Relaxed point defects in CePt8 (I4/mmm)

Each is one defect in a periodic cell, named by the atoms that it adds and removes. Nearby atoms may have rearranged, and its site needn't be the most stable one. Unless it was free, the lattice is the bulk crystal's, which may come from another functional.

One Pt vacancy (Ce6Pt47), relaxed in r2SCAN:
53
Lattice="8.547 0 -4.0429 8.547 -8.547 -8.0858 0 0 -12.1288" pbc="T T T"
Pt 11.475 -8.531 -20.214
Pt 14.292 -5.784 -20.214
Pt 10.125 -6.986 -18.353
Ce 12.693 -4.412 -18.321
Pt 12.91 -7.2 -18.234
Pt 7.145 -7.079 -18.221
Pt 9.902 -4.213 -18.241
Ce 8.619 -8.494 -16.24
Pt 11.397 -5.757 -16.188
Pt 8.604 -5.651 -16.209
Pt 14.241 -5.735 -16.208
Pt 11.381 -2.901 -16.207
Pt 8.515 -2.834 -16.155
Pt 12.836 -7.176 -14.153
Pt 10.001 -7.093 -14.15
Pt 7.08 -4.29 -14.174
Ce 12.792 -4.302 -14.15
Pt 4.271 -1.473 -14.162
Pt 7.106 -1.432 -14.17
Pt 7.171 -7.119 -14.144
Pt 9.918 -4.258 -14.148
Pt 5.673 -2.886 -12.174
Pt 8.497 -2.806 -12.168
Ce 8.6 -8.475 -12.061
Pt 11.443 -8.49 -12.091
Pt 11.337 -5.697 -12.112
Pt 14.193 -5.713 -12.094
Pt 8.529 -5.629 -12.093
Pt 11.359 -2.853 -12.093
Pt 5.737 -0.065 -12.143
Pt 12.881 -7.192 -10.06
Pt 7.108 -7.047 -10.076
Pt 7.088 -4.239 -10.1
Pt 9.894 -4.184 -10.067
Pt 4.308 -1.459 -10.115
Pt 1.5 -1.439 -10.139
Pt 7.124 -1.423 -10.107
Ce 12.682 -4.401 -9.979
Pt 10.108 -6.969 -9.947
Ce 8.588 -8.506 -8.086
Pt 8.563 -5.619 -8.087
Pt 8.482 -2.81 -8.072
Pt 11.31 -2.802 -8.087
Pt 2.918 -0.018 -8.121
Pt 5.661 -2.874 -8.04
Pt 5.741 -0.05 -8.046
Pt 7.074 -4.276 -6.053
Pt 1.427 -1.376 -6.071
Pt 4.257 -1.467 -6.041
Pt 7.115 -1.441 -6.045
Pt 5.713 -0.032 -4.06
Pt 5.677 -2.87 -4.043
Pt 1.468 -1.402 -1.993
